Relaxed point defects in YScN2 (R-3m)

Each is one defect in a periodic cell, named by the atoms that it adds and removes. Nearby atoms may have rearranged, and its site needn't be the most stable one. Unless it was free, the lattice is the bulk crystal's, which may come from another functional.

Mg in place of one Sc atom (MgN30Sc14Y15, charge -1), relaxed in r2SCAN:
60
Lattice="-3.326 -7.6812 5.4293 -8.3151 0.9601 5.4293 -8.3151 -0.9601 -5.4293" pbc="T T T"
Sc -9.979 -1.915 -2.718
Sc -6.65 -1.923 -2.717
N -9.976 -3.844 -1.439
N -11.629 -0.954 -1.438
N -8.317 -0.964 -1.427
N -4.995 -0.958 -1.436
Y -9.977 -5.759 -0.004
Y -11.639 -2.875 0.001
Y -8.315 -2.867 0.023
Y -4.99 -2.876 0.004
Y -13.305 -0.001 -0.009
Y -9.966 -0.004 0.025
Y -6.663 -0.004 0.018
N -13.306 -7.68 1.434
N -9.982 -7.676 1.431
N -14.966 -4.8 1.429
N -11.65 -4.809 1.425
N -8.315 -4.798 1.428
N -4.985 -4.799 1.431
N -16.628 -1.914 1.422
N -13.318 -1.923 1.429
N -10.019 -1.944 1.404
N -6.616 -1.942 1.406
N -3.319 -1.921 1.431
Sc -14.958 -6.72 2.718
Sc -11.636 -6.719 2.713
Sc -8.321 -6.721 2.72
Sc -16.636 -3.841 2.711
Sc -13.312 -3.836 2.707
Sc -9.974 -3.818 2.714
Sc -6.661 -3.821 2.713
Sc -3.32 -3.834 2.702
Sc -11.625 -0.958 2.712
Mg -8.315 -0.96 2.712
Sc -5.007 -0.956 2.71
N -13.308 -5.759 3.993
N -9.982 -5.77 3.992
N -6.657 -5.761 3.993
N -3.326 -5.763 3.996
N -16.621 -5.748 3.999
N -14.964 -2.88 3.991
N -11.627 -2.876 3.983
N -8.315 -2.925 4.013
N -4.997 -2.881 3.991
N -10.017 0.021 4.017
N -6.611 0.027 4.019
Y -6.651 -7.681 5.42
Y -14.964 -4.798 5.429
Y -11.64 -4.804 5.431
Y -8.318 -4.796 5.422
Y -4.993 -4.801 5.423
Y -9.967 -1.913 5.404
Y -6.666 -1.912 5.398
Y -8.319 0.948 5.399
N -11.64 -6.673 6.84
N -14.96 -6.719 6.864
N -8.331 -6.727 6.869
N -9.976 -3.828 6.861
Sc -13.297 -5.771 8.142
Sc -9.986 -5.783 8.139

Mg in place of one Sc atom (MgN30Sc14Y15, charge +1), loosely relaxed in r2SCAN:
60
Lattice="-3.326 -7.6812 5.4293 -8.3151 0.9601 5.4293 -8.3151 -0.9601 -5.4293" pbc="T T T"
Sc -9.912 -1.912 -2.722
Sc -6.639 -1.93 -2.721
N -9.92 -3.827 -1.407
N -8.301 -0.979 -1.399
N -5.024 -0.958 -1.402
N -11.608 -0.938 -1.426
Y -4.926 -2.896 -0.061
Y -13.285 -5.781 -0.001
Y -9.979 -5.792 -0.011
Y -11.64 -2.894 0.022
Y -8.381 -2.89 -0.021
Y -0.045 -0.015 -0.004
N -13.241 -7.73 1.409
N -9.965 -7.709 1.39
N -14.95 -4.787 1.427
N -11.645 -4.827 1.446
N -8.305 -4.763 1.439
N -5.024 -4.729 1.434
N -16.614 -1.92 1.399
N -13.338 -1.914 1.392
N -10.037 -1.941 1.424
N -3.305 -1.945 1.423
N -6.692 -1.424 2.072
Sc -14.977 -6.708 2.71
Sc -11.631 -6.703 2.714
Sc -8.335 -6.726 2.73
Sc -16.626 -3.853 2.699
Sc -13.316 -3.869 2.694
Sc -9.947 -3.836 2.719
Sc -3.337 -3.837 2.704
Sc -11.644 -0.968 2.707
Mg -8.597 -0.977 2.725
Sc -4.755 -0.942 2.71
Sc -6.652 -3.876 2.783
N -6.681 -0.418 3.44
N -16.636 -5.79 3.99
N -9.988 -5.796 4.002
N -3.29 -5.825 3.984
N -13.306 -5.744 3.973
N -6.65 -5.745 3.973
N -8.377 -2.975 4.047
N -4.916 -2.961 4.034
N -14.972 -2.852 4.032
N -11.678 -2.838 4.005
N -10.033 0.024 3.992
Y -13.283 -7.669 5.435
Y -6.647 -7.678 5.4
Y -14.962 -4.774 5.438
Y -11.651 -4.792 5.412
Y -8.315 -4.814 5.432
Y -6.651 -1.961 5.35
Y -9.954 -1.933 5.415
Y -16.568 -7.667 5.462
Y -9.997 -7.654 5.499
N -15.006 -6.738 6.837
N -8.238 -6.683 6.839
N -11.701 -6.598 6.801
N -9.975 -3.85 6.881
Sc -13.288 -5.781 8.134
Sc -10 -5.744 8.074

Si in place of one Sc atom (N30Sc14SiY15, charge +1), loosely relaxed in r2SCAN:
60
Lattice="-3.326 -7.6812 5.4293 -8.3151 0.9601 5.4293 -8.3151 -0.9601 -5.4293" pbc="T T T"
Sc -9.974 -1.931 -2.699
Sc -6.642 -1.929 -2.7
N -9.976 -3.833 -1.443
N -8.318 -0.954 -1.402
N -4.959 -0.965 -1.433
N -11.669 -0.949 -1.432
Y -13.313 -5.736 0.016
Y -9.974 -5.721 0.027
Y -11.662 -2.883 -0.013
Y -4.967 -2.893 -0.018
Y -9.995 -0.027 0.022
Y -6.637 -0.04 0.025
Y -3.315 -0.006 0.007
Y -11.639 -8.563 0.11
Y -8.315 -2.83 0.071
N -13.317 -7.687 1.43
N -9.973 -7.683 1.434
N -14.96 -4.786 1.438
N -11.658 -4.812 1.438
N -8.323 -4.776 1.445
N -4.973 -4.84 1.422
N -10.087 -1.951 1.384
N -6.545 -1.959 1.38
N -16.633 -1.905 1.433
N -13.331 -1.909 1.42
N -3.3 -1.923 1.411
Sc -14.969 -6.742 2.72
Sc -8.312 -6.733 2.723
Sc -13.322 -3.856 2.699
Sc -16.608 -3.792 2.732
Sc -9.958 -3.799 2.722
Sc -6.693 -3.764 2.72
Sc -3.304 -3.824 2.713
Sc -11.641 -1.002 2.661
Sc -4.988 -1.002 2.663
Sc -11.633 -6.692 2.765
Si -8.318 -0.268 2.907
N -9.777 -0.008 3.874
N -6.856 0.002 3.877
N -16.648 -5.777 3.992
N -13.295 -5.77 4.018
N -9.991 -5.804 4.021
N -6.628 -5.802 3.993
N -3.325 -5.715 4.001
N -14.976 -2.891 3.988
N -11.608 -2.885 4.002
N -5.021 -2.852 3.974
N -8.308 -2.997 4.062
Y -16.635 -7.671 5.438
Y -14.975 -4.788 5.435
Y -11.634 -4.802 5.416
Y -8.309 -4.819 5.434
Y -9.93 -1.938 5.392
Y -6.693 -1.929 5.396
N -15 -6.729 6.843
N -8.287 -6.741 6.853
N -9.985 -3.858 6.861
N -11.641 -6.804 7.001
Sc -13.359 -5.624 8.155
Sc -9.925 -5.633 8.164

Si in place of one Sc atom (N30Sc14SiY15, charge +1), loosely relaxed in HSE06:
60
Lattice="-3.326 -7.6812 5.4293 -8.3151 0.9601 5.4293 -8.3151 -0.9601 -5.4293" pbc="T T T"
Sc -9.976 -1.936 -2.7
Sc -6.64 -1.931 -2.703
N -9.978 -3.834 -1.441
N -11.671 -0.95 -1.428
N -8.317 -0.955 -1.399
N -4.956 -0.965 -1.43
Y -13.312 -5.74 0.015
Y -9.978 -5.719 0.027
Y -11.665 -2.884 -0.015
Y -4.964 -2.894 -0.022
Y -9.998 -0.031 0.021
Y -6.633 -0.042 0.023
Y -3.324 -0.004 0.015
Y -11.639 -8.563 0.116
Y -8.315 -2.829 0.071
N -13.317 -7.689 1.428
N -9.973 -7.682 1.43
N -14.96 -4.789 1.435
N -11.66 -4.813 1.433
N -8.322 -4.776 1.438
N -4.971 -4.838 1.416
N -6.544 -1.959 1.373
N -16.632 -1.906 1.429
N -13.329 -1.908 1.413
N -10.089 -1.949 1.376
N -3.3 -1.924 1.406
Sc -14.969 -6.743 2.722
Sc -8.313 -6.73 2.725
Sc -13.321 -3.856 2.697
Sc -16.607 -3.795 2.732
Sc -9.954 -3.793 2.717
Sc -6.697 -3.76 2.718
Sc -3.306 -3.826 2.713
Sc -11.639 -1.004 2.656
Sc -4.989 -1.007 2.66
Sc -11.633 -6.691 2.767
Si -8.318 -0.251 2.916
N -9.771 -0.008 3.876
N -6.862 0.001 3.878
N -16.65 -5.778 4
N -13.293 -5.769 4.023
N -9.994 -5.801 4.027
N -6.627 -5.804 4.001
N -3.325 -5.719 4.006
N -14.973 -2.89 3.988
N -11.604 -2.883 4.001
N -5.023 -2.854 3.98
N -8.309 -2.997 4.072
Y -16.627 -7.667 5.446
Y -14.972 -4.785 5.433
Y -11.634 -4.791 5.41
Y -8.311 -4.824 5.435
Y -9.93 -1.94 5.396
Y -6.693 -1.934 5.399
N -14.997 -6.726 6.84
N -8.29 -6.744 6.854
N -9.986 -3.858 6.859
N -11.642 -6.812 7.003
Sc -13.363 -5.618 8.154
Sc -9.923 -5.631 8.162

Si in place of one Sc atom (N30Sc14SiY15, atomic moments summing to 0.7 μB), loosely relaxed in HSE06:
60
Lattice="-3.326 -7.6812 5.4293 -8.3151 0.9601 5.4293 -8.3151 -0.9601 -5.4293" pbc="T T T"
Sc -9.978 -1.94 -2.701
Sc -6.645 -1.934 -2.703
N -9.972 -3.823 -1.438
N -4.954 -0.95 -1.43
N -11.672 -0.943 -1.425
N -8.312 -0.94 -1.393
Y -13.308 -5.735 0.011
Y -9.979 -5.718 0.024
Y -11.668 -2.879 -0.015
Y -4.962 -2.894 -0.022
Y -9.998 -0.022 0.019
Y -6.633 -0.04 0.024
Y -3.326 -0.005 0.01
Y -11.64 -8.559 0.12
Y -8.316 -2.828 0.068
N -13.313 -7.676 1.429
N -9.967 -7.675 1.432
N -14.965 -4.788 1.429
N -11.651 -4.8 1.439
N -8.316 -4.766 1.445
N -4.967 -4.831 1.422
N -6.538 -1.953 1.373
N -16.631 -1.895 1.43
N -13.327 -1.905 1.419
N -10.081 -1.933 1.381
N -3.295 -1.907 1.42
Sc -14.965 -6.733 2.723
Sc -8.32 -6.733 2.723
Sc -16.609 -3.793 2.737
Sc -13.321 -3.843 2.701
Sc -9.954 -3.79 2.717
Sc -6.701 -3.758 2.716
Sc -3.311 -3.829 2.71
Sc -11.636 -0.995 2.663
Sc -4.991 -1.005 2.661
Sc -11.638 -6.691 2.762
Si -8.329 -0.246 2.921
N -9.773 -0.004 3.876
N -6.876 0.003 3.872
N -16.648 -5.769 4
N -13.295 -5.767 4.021
N -9.993 -5.79 4.025
N -6.623 -5.791 4.003
N -3.321 -5.712 4.004
N -14.967 -2.879 3.99
N -11.609 -2.882 4
N -5.02 -2.848 3.981
N -8.307 -2.977 4.075
Y -16.63 -7.662 5.448
Y -14.976 -4.782 5.431
Y -11.635 -4.784 5.412
Y -8.315 -4.823 5.431
Y -9.935 -1.936 5.4
Y -6.688 -1.926 5.405
N -14.995 -6.721 6.845
N -8.288 -6.737 6.859
N -9.984 -3.854 6.859
N -11.646 -6.817 7.014
Sc -13.37 -5.618 8.152
Sc -9.925 -5.629 8.163

Zr in place of one Y atom (N64Sc32Y31Zr, charge +1), relaxed in r2SCAN:
128
Lattice="-6.6521 -3.8406 10.8586 0 7.6812 10.8586 -6.6521 3.8406 -10.8586" pbc="T T T"
Sc -4.994 2.883 -8.154
N -6.652 3.84 -6.87
Y -6.652 1.92 -5.431
Y -3.326 1.921 -5.43
Y -4.989 4.8 -5.431
N -8.318 2.878 -4
N -4.986 2.879 -4
N -6.652 5.764 -4
Sc -8.317 0.961 -2.713
Sc -4.988 0.961 -2.713
Sc -1.657 0.958 -2.705
Sc -6.652 3.84 -2.716
Sc -3.326 3.839 -2.713
Sc -4.99 6.721 -2.714
Sc -6.652 9.605 -2.705
N -9.98 1.919 -1.431
N -6.652 1.918 -1.432
N -3.324 1.919 -1.43
N -8.317 4.802 -1.432
N -4.987 4.802 -1.432
N -6.652 7.684 -1.431
Y -9.983 0.001 0
Y -6.652 0 0
Y -3.321 0 0
Y -8.316 2.88 -0.002
Y -4.989 2.881 -0.002
Y -1.661 2.878 0
Y -6.652 5.76 -0.002
Y -3.326 5.761 0
Y -4.991 8.644 0
N -11.721 0.915 1.36
N -1.583 0.914 1.36
N -8.324 0.962 1.433
N -4.979 0.961 1.432
N -9.981 3.832 1.433
N -6.652 3.84 1.435
N -3.323 3.832 1.433
N -8.309 6.728 1.433
N -4.995 6.728 1.433
N -6.653 9.694 1.36
Sc -1.656 -0.956 2.705
Sc -9.961 1.929 2.723
Sc -6.652 1.92 2.712
Sc -3.342 1.929 2.722
Sc -8.314 4.801 2.713
Sc -4.99 4.8 2.713
Sc -6.652 7.661 2.723
N -9.984 0.006 3.985
N -6.652 0.003 3.997
N -3.32 0.006 3.985
N -11.639 2.872 3.986
N -8.319 2.878 3.993
N -4.985 2.878 3.993
N -1.665 2.872 3.986
N -9.975 5.759 3.998
N -6.652 5.765 3.994
N -3.329 5.759 3.997
N -8.307 8.643 3.986
N -4.997 8.644 3.985
Y -6.652 -1.92 5.431
Y -3.326 -1.92 5.429
Y -8.316 0.958 5.429
Y -4.988 0.958 5.429
Y -1.663 0.96 5.427
Y -9.979 3.841 5.43
Y -6.652 3.84 5.428
Y -3.325 3.841 5.429
Y 0 3.84 5.429
Y -8.316 6.723 5.43
Y -4.987 6.723 5.43
Y -1.663 6.721 5.431
N -8.307 -0.963 6.873
N -4.997 -0.962 6.872
N -9.975 1.922 6.86
N -6.652 1.916 6.864
N -3.328 1.922 6.86
N -11.639 4.809 6.872
N -8.318 4.803 6.864
N -4.986 4.803 6.865
N -1.665 4.809 6.873
N -9.984 7.676 6.873
N -6.652 7.678 6.861
N -3.319 7.676 6.873
Sc -6.652 0.019 8.135
Sc -3.326 -0.002 8.144
Sc -8.314 2.881 8.146
Sc -4.989 2.88 8.146
Sc -1.662 2.88 8.145
Sc -9.961 5.751 8.135
Sc -6.652 5.762 8.147
Sc -3.343 5.751 8.135
N -8.309 0.953 9.426
N -4.995 0.953 9.425
N -9.981 3.85 9.426
N -6.652 3.841 9.423
N -3.323 3.849 9.425
N -8.325 6.72 9.426
N -4.979 6.72 9.426
N -6.651 -2.013 9.498
N -11.719 6.767 9.497
N -1.584 6.766 9.498
Y -4.99 -0.963 10.859
Y -6.652 1.921 10.86
Y -3.326 1.92 10.858
Y -8.314 4.8 10.861
Y -4.989 4.801 10.86
Y -1.661 4.804 10.858
Zr 0 7.68 10.858
N -6.652 -0.003 12.289
N -8.316 2.879 12.291
N -4.987 2.879 12.291
N -9.98 5.762 12.289
N -6.652 5.763 12.291
N -3.324 5.762 12.289
Sc -6.652 -1.923 13.564
Sc -8.313 0.96 13.572
Sc -4.99 0.96 13.572
Sc -9.977 3.843 13.571
Sc -6.652 3.841 13.574
Sc -3.326 3.843 13.572
Sc -8.316 6.72 13.572
Sc -4.987 6.72 13.572
N -6.652 1.918 14.859
N -8.318 4.803 14.858
N -4.986 4.803 14.858
Y -4.989 2.881 16.289
N -6.652 3.842 17.728
Sc -4.996 4.796 19.012

Zr in place of one Y atom (N30Sc15Y14Zr, charge +1), loosely relaxed in HSE06:
60
Lattice="-3.326 -7.6812 5.4293 -8.3151 0.9601 5.4293 -8.3151 -0.9601 -5.4293" pbc="T T T"
Sc -9.961 -1.906 -2.733
Sc -6.667 -1.914 -2.733
N -9.979 -3.843 -1.45
N -11.643 -0.95 -1.447
N -8.318 -0.964 -1.445
N -4.989 -0.953 -1.444
Zr -11.644 -8.636 0.001
Y -9.983 -5.76 0
Y -11.644 -2.88 -0.008
Y -8.316 -2.88 -0.003
Y -4.996 -2.881 -0.013
N -13.231 -7.725 1.35
N -10.061 -7.726 1.347
N -14.974 -4.801 1.428
N -11.647 -4.803 1.418
N -8.322 -4.809 1.424
N -4.981 -4.802 1.435
N -13.299 -1.908 1.426
N -9.986 -1.907 1.436
N -6.654 -1.91 1.44
N -3.336 -1.92 1.434
N -16.632 -1.819 1.352
Sc -14.991 -6.711 2.729
Sc -11.64 -6.723 2.701
Sc -8.288 -6.703 2.728
Sc -16.636 -3.869 2.729
Sc -13.313 -3.844 2.71
Sc -9.984 -3.84 2.708
Sc -6.65 -3.831 2.711
Sc -3.326 -3.812 2.692
Sc -11.672 -0.969 2.695
Sc -8.321 -0.959 2.715
Sc -4.971 -0.962 2.696
N -16.624 -5.755 3.988
N -13.304 -5.765 3.98
N -9.977 -5.77 3.983
N -6.66 -5.765 3.997
N -14.978 -2.874 3.985
N -11.639 -2.866 3.998
N -8.314 -2.875 4.001
N -4.986 -2.874 3.992
N -3.331 -5.858 4.068
N -9.893 0.052 4.077
N -6.734 0.051 4.07
Y -16.637 -7.679 5.425
Y -13.304 -7.675 5.428
Y -9.982 -7.677 5.426
Y -6.651 -7.677 5.424
Y -14.966 -4.797 5.434
Y -11.643 -4.799 5.427
Y -8.319 -4.798 5.429
Y -4.99 -4.799 5.423
Y -9.976 -1.918 5.42
Y -6.656 -1.917 5.426
N -14.975 -6.722 6.866
N -11.64 -6.711 6.87
N -8.316 -6.725 6.87
N -9.98 -3.83 6.87
Sc -13.296 -5.762 8.151
Sc -9.997 -5.77 8.154

O in place of one N atom (N63OSc32Y32, charge +1), relaxed in r2SCAN:
128
Lattice="-6.6521 -3.8406 10.8586 0 7.6812 10.8586 -6.6521 3.8406 -10.8586" pbc="T T T"
Y -6.653 3.841 -10.851
O -6.651 3.841 -6.836
N -8.308 2.885 -4.011
N -4.997 2.887 -4.011
N -6.653 5.753 -4.01
Sc -6.653 3.841 -2.709
N -9.977 1.922 -1.434
N -6.652 1.92 -1.435
N -3.329 1.921 -1.434
N -8.316 4.802 -1.435
N -4.99 4.802 -1.435
N -6.653 7.68 -1.434
Y -9.976 0.004 -0.009
Y -6.653 0.003 -0.002
Y -3.33 0.004 -0.009
Y -8.315 2.882 0.001
Y -4.991 2.882 0.002
Y -1.669 2.881 -0.01
Y -6.653 5.76 0.002
Y -3.33 5.76 -0.002
Y -4.992 8.638 -0.009
N -11.65 0.956 1.449
N -8.317 0.958 1.432
N -4.989 0.958 1.432
N -1.656 0.956 1.45
N -9.982 3.842 1.432
N -6.653 3.841 1.433
N -3.324 3.842 1.432
N -8.317 6.725 1.433
N -4.989 6.725 1.433
N -6.653 9.612 1.451
Sc -8.306 -0.959 2.715
Sc -5.002 -0.959 2.715
Sc -9.982 1.919 2.713
Sc -6.653 1.923 2.712
Sc -3.324 1.919 2.713
Sc -8.314 4.8 2.712
Sc -4.991 4.8 2.712
Sc -1.67 4.812 2.715
Sc -6.653 7.684 2.714
Sc -3.322 7.673 2.715
N -9.999 -0.003 3.997
N -6.653 0 3.996
N -3.307 -0.003 3.997
N -11.656 2.866 3.996
N -8.318 2.88 3.997
N -4.988 2.88 3.997
N -1.65 2.866 3.996
N -9.98 5.761 3.996
N -6.653 5.764 3.997
N -3.326 5.762 3.996
N -8.31 8.662 3.997
N -4.995 8.661 3.997
Y -9.973 -1.922 5.432
Y -6.653 -1.921 5.431
Y -8.312 0.962 5.429
Y -4.994 0.961 5.429
Y -9.977 3.844 5.429
Y -6.653 3.841 5.425
Y -3.329 3.844 5.428
Y -8.318 6.718 5.429
Y -4.989 6.718 5.429
Y -11.624 0.972 5.453
Y -1.681 0.972 5.451
Y -6.652 9.582 5.452
N -8.315 -0.958 6.863
N -4.991 -0.957 6.862
N -9.989 1.915 6.851
N -6.653 1.921 6.861
N -3.316 1.914 6.85
N -11.641 4.801 6.862
N -8.316 4.801 6.86
N -4.989 4.801 6.86
N -1.665 4.801 6.861
N -9.978 7.681 6.862
N -6.654 7.695 6.85
N -3.328 7.681 6.862
Sc -8.313 -2.881 8.144
Sc -4.992 -2.881 8.144
Sc -9.973 0.001 8.149
Sc -6.653 -0.002 8.142
Sc -3.332 0 8.147
Sc -11.639 2.887 8.148
Sc -8.315 2.882 8.143
Sc -4.991 2.882 8.142
Sc -1.666 2.886 8.147
Sc -9.981 5.763 8.141
Sc -6.653 5.76 8.142
Sc -3.324 5.763 8.14
Sc -0.001 5.765 8.145
Sc -8.319 8.638 8.148
Sc -4.987 8.638 8.147
N -6.653 -1.919 9.428
N -8.316 0.961 9.427
N -4.99 0.961 9.425
N -9.98 3.842 9.426
N -6.653 3.842 9.424
N -3.326 3.843 9.425
N -11.641 6.721 9.428
N -8.316 6.722 9.425
N -4.989 6.721 9.425
N -1.665 6.722 9.427
Y -4.985 -0.958 10.849
Y -1.662 4.797 10.849
Y -6.653 1.924 10.856
Y -3.324 1.92 10.857
Y -8.314 4.8 10.857
Y -4.992 4.801 10.856
N -6.652 -0.015 12.3
N -8.318 2.88 12.291
N -4.987 2.881 12.292
N -9.993 5.77 12.299
N -6.653 5.763 12.292
N -3.313 5.769 12.301
Sc -6.653 -1.862 13.548
Sc -11.595 6.694 13.549
Sc -1.713 6.693 13.547
Sc -4.984 0.971 13.573
Sc -6.653 3.841 13.574
Sc -3.333 3.831 13.574
N -6.653 1.922 14.853
N -8.315 4.801 14.852
N -4.992 4.801 14.852
Y -6.652 0.007 16.291
Y -8.314 2.883 16.29
Y -4.991 2.883 16.29
Y -3.333 5.759 16.291
N -6.653 3.841 17.722

O in place of one N atom (N29OSc15Y15, atomic moments summing to 0.7 μB), loosely relaxed in HSE06:
60
Lattice="-3.326 -7.6812 5.4293 -8.3151 0.9601 5.4293 -8.3151 -0.9601 -5.4293" pbc="T T T"
Sc -10.03 -1.956 -2.76
Sc -6.593 -1.958 -2.753
N -9.969 -3.819 -1.437
N -11.623 -0.969 -1.443
O -8.312 -0.955 -1.405
N -5 -0.962 -1.444
Y -9.972 -5.762 -0.023
Y -11.643 -2.882 -0.016
Y -8.308 -2.905 0.013
Y -4.982 -2.882 -0.009
N -13.293 -7.69 1.439
N -9.979 -7.685 1.434
N -14.966 -4.809 1.42
N -11.642 -4.813 1.427
N -8.31 -4.791 1.408
N -4.983 -4.8 1.421
N -16.625 -1.911 1.441
N -13.318 -1.917 1.432
N -9.974 -1.92 1.406
N -6.655 -1.915 1.406
N -3.309 -1.912 1.431
Sc -14.953 -6.721 2.702
Sc -11.637 -6.659 2.671
Sc -8.322 -6.728 2.703
Sc -6.649 -3.851 2.703
Sc -3.327 -3.855 2.7
Sc -16.624 -3.839 2.7
Sc -13.303 -3.846 2.704
Sc -9.97 -3.833 2.708
Sc -11.625 -0.961 2.708
Sc -8.308 -0.955 2.709
Sc -4.994 -0.961 2.709
N -16.628 -5.763 3.989
N -13.287 -5.773 3.985
N -9.987 -5.782 3.978
N -6.646 -5.765 3.983
N -3.32 -5.76 3.985
N -14.963 -2.863 3.986
N -11.632 -2.881 3.982
N -8.316 -2.884 3.988
N -4.99 -2.885 3.987
N -9.979 0 3.987
N -6.647 -0.006 3.987
Y -16.624 -7.681 5.408
Y -13.323 -7.671 5.441
Y -9.95 -7.669 5.447
Y -6.65 -7.68 5.41
Y -14.962 -4.803 5.417
Y -11.632 -4.799 5.423
Y -8.311 -4.804 5.418
Y -4.991 -4.802 5.41
Y -9.974 -1.928 5.413
Y -6.649 -1.931 5.409
Y -8.313 0.959 5.428
N -14.953 -6.728 6.834
N -11.639 -6.737 6.833
N -8.318 -6.729 6.843
N -9.973 -3.844 6.852
Sc -13.301 -5.764 8.136
Sc -9.975 -5.758 8.137

Hf in place of one Sc atom (HfN64Sc31Y32, charge +1), relaxed in r2SCAN:
128
Lattice="-6.6521 -3.8406 10.8586 0 7.6812 10.8586 -6.6521 3.8406 -10.8586" pbc="T T T"
N -6.651 3.841 -6.863
N -8.27 2.907 -3.967
N -5.034 2.907 -3.967
N -6.653 5.71 -3.968
Sc -1.661 0.96 -2.712
Hf -6.653 3.841 -2.713
N -6.651 1.972 -1.461
N -8.271 4.776 -1.462
N -5.032 4.777 -1.462
N -9.974 1.924 -1.435
N -3.33 1.923 -1.434
N -6.652 7.677 -1.434
Y -9.979 0.003 0
Y -6.652 -0.001 0.005
Y -3.324 0.002 0
Y -8.32 2.878 0.018
Y -4.984 2.879 0.018
Y -1.663 2.88 0
Y -6.651 5.768 0.018
Y -3.324 5.762 0.006
Y -4.99 8.643 0
N -11.64 0.962 1.432
N -8.312 0.964 1.43
N -4.991 0.965 1.429
N -1.664 0.962 1.432
N -9.975 3.843 1.429
N -6.652 3.842 1.435
N -3.33 3.842 1.43
N -8.313 6.718 1.429
N -4.99 6.719 1.43
N -6.652 9.601 1.432
Sc -11.641 -0.959 2.71
Sc -8.314 -0.96 2.715
Sc -4.989 -0.959 2.714
Sc -1.662 -0.959 2.71
Sc -9.978 1.922 2.715
Sc -6.652 1.922 2.72
Sc -3.326 1.921 2.715
Sc -8.315 4.801 2.72
Sc -4.989 4.802 2.72
Sc -1.663 4.802 2.715
Sc -6.652 7.682 2.715
N -9.981 0 4
N -6.651 0.002 3.999
N -3.322 0 3.999
N -11.643 2.879 4
N -8.316 2.881 3.997
N -4.988 2.881 3.997
N -1.66 2.878 4
N -9.977 5.761 3.998
N -6.652 5.763 3.997
N -3.327 5.762 3.998
N -8.314 8.645 3.999
N -4.99 8.646 4
Y -6.652 -1.919 5.43
Y -3.326 -1.919 5.424
Y -11.635 0.965 5.411
Y -8.315 0.963 5.43
Y -4.988 0.963 5.43
Y -1.669 0.964 5.411
Y -9.977 3.841 5.43
Y -6.652 3.842 5.431
Y -3.328 3.842 5.429
Y -8.314 6.721 5.429
Y -4.991 6.721 5.43
Y -1.663 6.722 5.43
Y -6.653 9.595 5.411
N -8.325 -0.958 6.863
N -4.98 -0.958 6.863
N -9.982 1.919 6.864
N -6.652 1.92 6.863
N -3.322 1.92 6.864
N -11.645 4.793 6.864
N -8.316 4.803 6.863
N -4.988 4.803 6.863
N -1.659 4.793 6.864
N -9.972 7.691 6.864
N -6.653 7.686 6.864
N -3.331 7.69 6.863
Sc -4.991 -2.88 8.147
Sc -9.962 0 8.144
Sc -6.652 0.001 8.144
Sc -3.342 0.003 8.142
Sc -11.632 2.895 8.145
Sc -8.313 2.882 8.142
Sc -4.99 2.883 8.141
Sc -1.669 2.896 8.144
Sc -9.978 5.762 8.144
Sc -6.652 5.76 8.142
Sc -3.326 5.762 8.144
Sc 0 5.764 8.147
Sc -8.325 8.627 8.144
Sc -4.982 8.629 8.144
N -6.652 -1.918 9.425
N -8.324 0.96 9.425
N -4.979 0.96 9.424
N -9.983 3.834 9.424
N -6.652 3.841 9.424
N -3.32 3.834 9.425
N -11.639 6.721 9.425
N -8.311 6.731 9.424
N -4.993 6.731 9.425
N -1.664 6.721 9.425
Y -6.652 -3.839 10.857
Y -4.989 -0.961 10.859
Y -6.651 1.921 10.858
Y -3.327 1.923 10.864
Y -8.314 4.802 10.858
Y -4.989 4.802 10.858
Y -1.661 4.803 10.858
N -6.652 0 12.29
N -8.318 2.879 12.288
N -4.986 2.88 12.288
N -9.978 5.764 12.29
N -6.652 5.765 12.288
N -3.325 5.762 12.29
Sc -6.652 -1.919 13.568
Sc -4.99 0.962 13.573
Sc -9.977 3.843 13.573
Sc -6.652 3.842 13.574
Sc -3.327 3.841 13.573
N -6.652 1.917 14.859
N -8.318 4.804 14.859
N -4.985 4.804 14.859
Y -6.651 0.002 16.284
Y -4.989 2.881 16.289
Y -9.977 5.761 16.283
N -6.652 3.841 17.723
